Relaxed structures from a DFT study of Cu on Zr's site at the I2 stacking fault on (0001) in Zr (P63/mmc)

They can include metastable forms and reference structures, such as a clean host or a free molecule. Learned potentials proposed many of the starting structures, and made any amorphous part.

A guest at one site (CuZr119), relaxed in r2SCAN:
120
Lattice="9.7341 -5.62 0 0 11.24 0 -1.6224 -0.9367 25.819" pbc="T T T"
Zr 6.489 -3.749 2.562
Zr 1.616 -0.934 2.577
Zr 4.865 -0.935 2.572
Zr 8.108 -0.939 2.57
Zr -0.001 1.867 2.577
Zr 3.242 1.872 2.561
Zr 6.489 1.871 2.571
Zr 1.623 4.681 2.572
Zr 4.864 4.684 2.571
Zr 8.114 4.684 2.577
Zr -0.002 7.494 2.562
Zr 3.241 7.491 2.57
Zr 4.864 -2.81 5.136
Zr 8.121 -2.815 5.145
Zr 3.234 -0.007 5.146
Zr 1.611 2.804 5.146
Zr 4.866 2.809 5.137
Zr 8.108 2.82 5.147
Zr -0.002 5.617 5.136
Zr 6.496 5.612 5.147
Zr 1.623 8.441 5.145
Zr -0.003 -0.002 5.191
Zr 6.487 -0.001 5.164
Zr 3.243 5.619 5.164
Zr 6.464 -3.738 7.7
Zr 8.113 -0.963 7.74
Zr 4.836 -0.935 7.741
Zr 3.26 1.882 7.703
Zr 6.5 1.889 7.742
Zr 1.608 4.656 7.741
Zr 4.886 4.685 7.742
Zr -0.005 7.467 7.7
Zr 3.223 7.508 7.74
Zr 1.562 -0.909 7.768
Zr -0.007 1.807 7.768
Zr 8.161 4.712 7.77
Zr 8.137 -2.864 10.303
Zr 4.876 -2.824 10.307
Cu -0.004 -0.002 10.288
Zr 3.168 -0.009 10.305
Zr 6.48 -0.005 10.305
Zr 1.576 2.748 10.305
Zr 4.843 2.796 10.308
Zr 8.134 2.865 10.304
Zr -0.008 5.634 10.307
Zr 3.235 5.614 10.305
Zr 6.548 5.612 10.304
Zr 1.589 8.479 10.303
Zr 8.151 -4.698 12.834
Zr 1.603 0.926 12.844
Zr 0.007 9.408 12.834
Zr 3.287 -1.89 12.904
Zr 6.526 -1.877 12.876
Zr 4.854 0.919 12.875
Zr 8.112 0.971 12.873
Zr 3.223 3.744 12.875
Zr 6.46 3.729 12.905
Zr 0.007 3.792 12.904
Zr 4.897 6.54 12.873
Zr 1.637 6.59 12.876
Zr 6.519 -3.757 15.442
Zr 1.619 -0.93 15.448
Zr 0.004 1.868 15.448
Zr 3.229 1.864 15.447
Zr 8.125 4.691 15.446
Zr 0.006 7.524 15.442
Zr 4.88 -0.938 15.476
Zr 8.119 -0.923 15.476
Zr 6.487 1.871 15.476
Zr 1.628 4.695 15.476
Zr 4.864 4.683 15.476
Zr 3.26 7.492 15.476
Zr 8.118 -4.684 18.049
Zr 1.623 0.937 18.05
Zr 0.003 9.372 18.049
Zr 3.244 -1.869 18.064
Zr 6.492 -1.876 18.055
Zr 4.868 0.941 18.057
Zr 8.118 0.941 18.055
Zr 0.003 3.744 18.064
Zr 3.249 3.745 18.057
Zr 6.497 3.751 18.063
Zr 1.621 6.56 18.055
Zr 4.873 6.56 18.055
Zr 6.492 -3.746 20.632
Zr 1.624 -0.936 20.635
Zr 4.869 -0.936 20.637
Zr 8.113 -0.936 20.636
Zr 0.002 1.874 20.635
Zr 3.245 1.874 20.633
Zr 6.49 1.875 20.637
Zr 1.624 4.685 20.637
Zr 4.869 4.683 20.637
Zr 8.113 4.684 20.637
Zr 0.001 7.495 20.632
Zr 3.246 7.494 20.636
Zr 8.111 -4.684 23.22
Zr 3.244 -1.873 23.223
Zr 6.488 -1.875 23.221
Zr 1.622 0.936 23.217
Zr 4.868 0.936 23.22
Zr 8.112 0.937 23.217
Zr 0 3.746 23.223
Zr 3.245 3.747 23.22
Zr 6.489 3.747 23.226
Zr 1.62 6.557 23.221
Zr 4.867 6.557 23.217
Zr -0.001 9.366 23.22
Zr 6.49 -3.748 25.802
Zr -1.621 -0.936 25.805
Zr 1.623 -0.937 25.802
Zr 4.868 -0.937 25.808
Zr 8.112 -0.936 25.801
Zr 0 1.874 25.802
Zr 3.245 1.874 25.8
Zr 6.489 1.873 25.804
Zr 1.623 4.684 25.808
Zr 4.867 4.683 25.804
Zr -0.001 7.495 25.802
Zr 3.245 7.493 25.801

A guest at one site (CuZr119), relaxed in r2SCAN:
120
Lattice="9.7341 -5.62 0 0 11.24 0 -1.6224 -0.9367 25.819" pbc="T T T"
Zr 3.245 0.008 0.003
Zr 1.63 2.806 0.003
Zr 4.861 2.806 0.004
Zr 6.49 -3.747 2.585
Zr 1.642 -0.927 2.578
Zr 4.847 -0.925 2.577
Zr 8.11 -0.937 2.564
Zr 0.018 1.885 2.578
Zr 3.243 1.872 2.643
Zr 6.471 1.884 2.576
Zr 1.622 4.66 2.577
Zr 4.867 4.662 2.576
Zr 8.111 4.683 2.564
Zr 0 7.494 2.585
Zr 3.244 7.492 2.564
Zr 4.866 -2.785 5.141
Zr 8.134 -2.824 5.144
Zr -0.031 -0.018 5.118
Zr 6.515 -0.017 5.12
Zr 8.086 2.795 5.144
Zr 0.021 5.606 5.141
Zr 6.463 5.605 5.144
Zr 3.243 5.651 5.12
Zr 1.621 8.456 5.144
Zr 3.241 0.054 5.224
Zr 1.668 2.78 5.224
Zr 4.818 2.782 5.219
Zr 6.482 -3.75 7.722
Zr 8.152 -0.964 7.724
Zr 1.575 -0.877 7.713
Zr 4.904 -0.882 7.713
Zr 0.028 1.803 7.713
Zr 6.444 1.803 7.714
Cu 3.241 1.871 7.728
Zr 1.688 4.688 7.713
Zr 4.783 4.68 7.714
Zr 8.061 4.654 7.724
Zr -0.007 7.489 7.722
Zr 3.241 7.542 7.724
Zr 3.239 0.041 10.194
Zr 1.655 2.785 10.194
Zr 4.825 2.786 10.2
Zr 4.874 -2.784 10.3
Zr 8.125 -2.838 10.297
Zr -0.035 -0.02 10.312
Zr 6.514 -0.021 10.313
Zr 8.086 2.781 10.297
Zr 0.026 5.613 10.3
Zr 6.452 5.612 10.297
Zr 3.239 5.651 10.313
Zr 1.605 8.455 10.297
Zr 3.249 -1.836 12.842
Zr 1.638 0.946 12.834
Zr 4.861 0.943 12.835
Zr 0.034 3.732 12.842
Zr 3.247 3.738 12.835
Zr 6.464 3.732 12.844
Zr 8.107 -4.684 12.898
Zr 6.502 -1.877 12.902
Zr 8.126 0.936 12.9
Zr 1.626 6.57 12.902
Zr 4.874 6.569 12.9
Zr -0.003 9.362 12.898
Zr 3.249 1.876 15.448
Zr 6.495 -3.745 15.493
Zr 1.627 -0.926 15.456
Zr 4.871 -0.925 15.457
Zr 8.132 -0.941 15.471
Zr 0.012 1.872 15.456
Zr 6.486 1.873 15.458
Zr 1.634 4.681 15.457
Zr 4.865 4.681 15.458
Zr 8.103 4.678 15.469
Zr 0.004 7.497 15.493
Zr 3.251 7.513 15.471
Zr 8.118 -4.683 18.065
Zr 3.246 -1.87 18.057
Zr 6.49 -1.869 18.066
Zr 1.626 0.939 18.057
Zr 4.867 0.94 18.057
Zr 8.11 0.936 18.067
Zr 0.003 3.746 18.057
Zr 3.247 3.745 18.057
Zr 6.49 3.747 18.057
Zr 1.627 6.555 18.066
Zr 4.866 6.555 18.067
Zr 0.004 9.372 18.065
Zr 6.492 -3.746 20.645
Zr 1.625 -0.933 20.641
Zr 4.869 -0.934 20.638
Zr 8.116 -0.938 20.643
Zr 0.005 1.874 20.641
Zr 3.246 1.874 20.643
Zr 6.489 1.874 20.64
Zr 1.625 4.683 20.638
Zr 4.867 4.683 20.64
Zr 8.113 4.684 20.639
Zr 0.001 7.495 20.645
Zr 3.246 7.498 20.643
Zr 8.114 -4.682 23.228
Zr 3.243 -1.871 23.227
Zr 6.488 -1.873 23.227
Zr 1.624 0.937 23.233
Zr 4.867 0.939 23.227
Zr 8.111 0.937 23.232
Zr 0.001 3.744 23.227
Zr 3.247 3.746 23.227
Zr 6.492 3.748 23.224
Zr 1.622 6.555 23.227
Zr 4.867 6.556 23.232
Zr 0.002 9.368 23.228
Zr 3.247 -3.743 25.811
Zr 6.492 -3.749 25.811
Zr -1.62 -0.935 25.806
Zr 4.866 -0.935 25.806
Zr 6.489 1.873 25.811
Zr -1.619 4.683 25.811
Zr 1.623 4.681 25.806
Zr 4.866 4.683 25.811
Zr 0 7.497 25.811

A guest at one site (CuZr119), relaxed in r2SCAN:
120
Lattice="9.7341 -5.62 0 0 11.24 0 -1.6224 -0.9367 25.819" pbc="T T T"
Zr 3.244 0.051 0.056
Zr 1.666 2.783 0.056
Zr 4.822 2.784 0.055
Zr 6.488 -3.746 2.558
Zr 8.137 -0.951 2.556
Zr 1.603 -0.866 2.558
Zr 4.884 -0.868 2.557
Zr 0.051 1.821 2.558
Zr 6.434 1.821 2.558
Cu 3.242 1.872 2.556
Zr 1.69 4.663 2.557
Zr 4.794 4.662 2.558
Zr 8.084 4.667 2.556
Zr -0.001 7.492 2.558
Zr 3.245 7.522 2.556
Zr 3.241 0.055 5.047
Zr 1.668 2.78 5.047
Zr 4.815 2.78 5.046
Zr 4.865 -2.777 5.114
Zr 8.139 -2.829 5.113
Zr -0.026 -0.015 5.14
Zr 6.508 -0.015 5.139
Zr 8.078 2.791 5.112
Zr 0.028 5.601 5.114
Zr 3.241 5.643 5.139
Zr 6.456 5.601 5.112
Zr 1.62 8.463 5.113
Zr 3.24 1.871 7.63
Zr 6.484 -3.75 7.684
Zr 1.636 -0.927 7.702
Zr 4.84 -0.928 7.702
Zr 8.099 -0.936 7.707
Zr 0.015 1.881 7.702
Zr 6.464 1.881 7.701
Zr 1.616 4.655 7.702
Zr 4.862 4.658 7.701
Zr 8.112 4.683 7.706
Zr -0.006 7.491 7.684
Zr 3.239 7.482 7.707
Zr 4.864 -2.816 10.287
Zr 8.103 -2.812 10.286
Zr -0.006 -0.003 10.3
Zr 3.238 0.003 10.28
Zr 6.485 -0.004 10.299
Zr 1.622 2.803 10.28
Zr 4.856 2.804 10.28
Zr 8.11 2.807 10.287
Zr -0.007 5.62 10.287
Zr 3.24 5.618 10.299
Zr 6.486 5.62 10.287
Zr 1.617 8.424 10.286
Zr 8.116 -4.679 12.888
Zr 3.249 -1.868 12.882
Zr 6.495 -1.872 12.889
Zr 1.629 0.94 12.89
Zr 4.872 0.941 12.887
Zr 8.119 0.939 12.889
Zr 0.007 3.748 12.882
Zr 3.251 3.749 12.887
Zr 6.494 3.749 12.883
Zr 1.627 6.561 12.889
Zr 4.873 6.562 12.889
Zr 0.006 9.368 12.888
Zr 6.496 -3.746 15.484
Zr 1.629 -0.934 15.483
Zr 4.871 -0.933 15.478
Zr 8.121 -0.934 15.482
Zr 0.006 1.877 15.483
Zr 3.251 1.877 15.485
Zr 6.495 1.875 15.481
Zr 1.627 4.685 15.478
Zr 4.871 4.687 15.481
Zr 8.118 4.687 15.479
Zr 0.004 7.498 15.484
Zr 3.252 7.5 15.482
Zr 8.116 -4.682 18.077
Zr 3.245 -1.872 18.076
Zr 6.491 -1.871 18.072
Zr 1.626 0.939 18.08
Zr 4.87 0.939 18.077
Zr 8.114 0.938 18.081
Zr 0.002 3.746 18.076
Zr 3.248 3.748 18.077
Zr 6.493 3.749 18.071
Zr 1.625 6.557 18.072
Zr 4.87 6.558 18.081
Zr 0.003 9.369 18.077
Zr 4.87 -0.937 20.648
Zr 1.623 4.686 20.648
Zr 8.111 4.683 20.649
Zr 6.493 -3.744 20.657
Zr 1.623 -0.926 20.666
Zr 8.112 -0.937 20.657
Zr 0.01 1.869 20.666
Zr 3.238 1.869 20.667
Zr 6.491 1.876 20.657
Zr 4.87 4.683 20.657
Zr 0.004 7.495 20.657
Zr 3.245 7.494 20.657
Zr 8.13 -4.673 23.237
Zr 3.226 -1.862 23.235
Zr 6.488 -1.872 23.234
Zr 4.85 0.947 23.236
Zr 0 3.725 23.235
Zr 3.245 3.727 23.236
Zr 6.49 3.747 23.234
Zr 1.622 6.555 23.234
Zr 0.018 9.377 23.237
Zr 1.623 0.937 23.308
Zr 8.113 0.938 23.251
Zr 4.868 6.557 23.251
Zr 6.519 -3.766 25.815
Zr 3.249 -3.712 25.812
Zr 4.885 -0.948 25.788
Zr 6.46 1.853 25.814
Zr -1.59 4.669 25.812
Zr 1.622 4.705 25.788
Zr 4.835 4.669 25.814
Zr 8.092 4.672 25.788
Zr -0.002 7.529 25.815

A guest at one site (CuZr119), relaxed in r2SCAN:
120
Lattice="9.7341 -5.62 0 0 11.24 0 -1.6224 -0.9367 25.819" pbc="T T T"
Zr 8.109 -0.971 2.542
Zr 1.578 -0.91 2.477
Zr 4.837 -0.919 2.54
Zr 0.001 1.822 2.477
Zr 6.52 1.889 2.54
Zr 1.623 4.648 2.54
Zr 4.896 4.702 2.54
Zr 8.156 4.709 2.478
Zr 3.214 7.508 2.542
Zr 6.47 -3.735 2.565
Zr 3.265 1.885 2.566
Zr 0 7.471 2.565
Zr -0.002 -0.001 5.039
Zr 4.868 -2.813 5.117
Zr 8.128 -2.821 5.114
Zr 3.225 -0.011 5.113
Zr 6.487 -0.001 5.101
Zr 1.603 2.798 5.113
Zr 4.864 2.808 5.117
Zr 8.11 2.828 5.113
Zr -0.002 5.622 5.117
Zr 3.242 5.618 5.101
Zr 6.504 5.609 5.113
Zr 1.621 8.45 5.114
Zr 6.482 -3.748 7.711
Zr 1.61 -0.935 7.692
Zr 4.862 -0.943 7.702
Zr 8.108 -0.938 7.703
Zr -0.005 1.862 7.692
Zr 3.243 1.873 7.71
Zr 6.481 1.871 7.703
Zr 1.615 4.682 7.702
Zr 4.861 4.678 7.703
Zr 8.115 4.685 7.689
Zr -0.004 7.488 7.711
Zr 3.242 7.491 7.703
Zr 4.862 -2.814 10.303
Zr 8.108 -2.813 10.297
Zr -0.008 -0.005 10.291
Zr 3.238 -0.005 10.295
Zr 6.483 -0.004 10.293
Zr 1.615 2.807 10.295
Zr 4.86 2.806 10.304
Zr 8.104 2.807 10.296
Zr -0.006 5.618 10.303
Zr 3.238 5.617 10.293
Zr 6.483 5.615 10.296
Zr 1.618 8.428 10.297
Zr 8.116 -4.682 12.894
Zr 3.25 -1.87 12.896
Zr 6.496 -1.871 12.895
Zr 1.625 0.938 12.888
Zr 4.872 0.937 12.894
Zr 8.115 0.942 12.892
Zr 0.006 3.749 12.896
Zr 6.495 3.75 12.899
Zr 3.247 3.751 12.894
Zr 1.628 6.561 12.895
Zr 4.873 6.557 12.892
Zr 0.003 9.37 12.894
Zr 6.495 -3.745 15.488
Zr 1.625 -0.934 15.487
Zr 4.872 -0.933 15.495
Zr 8.117 -0.932 15.485
Zr 0.004 1.875 15.487
Zr 3.248 1.875 15.483
Zr 6.492 1.874 15.489
Zr 1.628 4.686 15.495
Zr 4.869 4.685 15.489
Zr 8.115 4.685 15.491
Zr 0.004 7.497 15.488
Zr 3.251 7.496 15.485
Zr 8.114 -4.692 18.094
Zr 3.245 -1.874 18.084
Zr 6.493 -1.873 18.084
Zr 1.626 0.939 18.076
Zr 4.867 0.939 18.085
Zr 8.113 0.936 18.076
Zr 0 3.747 18.084
Zr 3.247 3.746 18.085
Zr 6.5 3.753 18.095
Zr 1.624 6.559 18.084
Zr 4.867 6.558 18.076
Zr -0.007 9.373 18.094
Zr 6.509 -3.756 20.657
Zr 1.607 -0.945 20.657
Zr 4.868 -0.936 20.671
Zr 8.113 -0.933 20.653
Zr -0.015 1.864 20.657
Zr 3.245 1.873 20.655
Zr 6.491 1.894 20.657
Zr 1.623 4.684 20.671
Zr 4.886 4.675 20.657
Zr 8.114 4.685 20.73
Zr 0.002 7.515 20.657
Zr 3.248 7.493 20.653
Zr 3.217 -1.854 23.238
Zr 6.487 -1.907 23.237
Zr 1.643 0.949 23.211
Zr 8.113 0.914 23.212
Zr 4.9 0.952 23.238
Zr 0.003 3.713 23.238
Zr 3.274 3.767 23.238
Zr 1.592 6.572 23.237
Zr 4.848 6.569 23.212
Zr 8.113 -4.735 23.3
Zr 6.535 3.773 23.3
Zr -0.044 9.393 23.3
Zr 6.472 -3.817 25.797
Zr 8.111 -0.966 25.796
Cu -1.62 -0.935 25.8
Zr 1.57 -0.886 25.796
Zr 4.867 -0.937 25.798
Zr 0.017 1.802 25.796
Zr 3.271 1.888 25.796
Zr 6.561 1.895 25.796
Zr 1.622 4.684 25.798
Zr 4.922 4.734 25.796
Zr -0.069 7.514 25.797
Zr 3.219 7.508 25.796
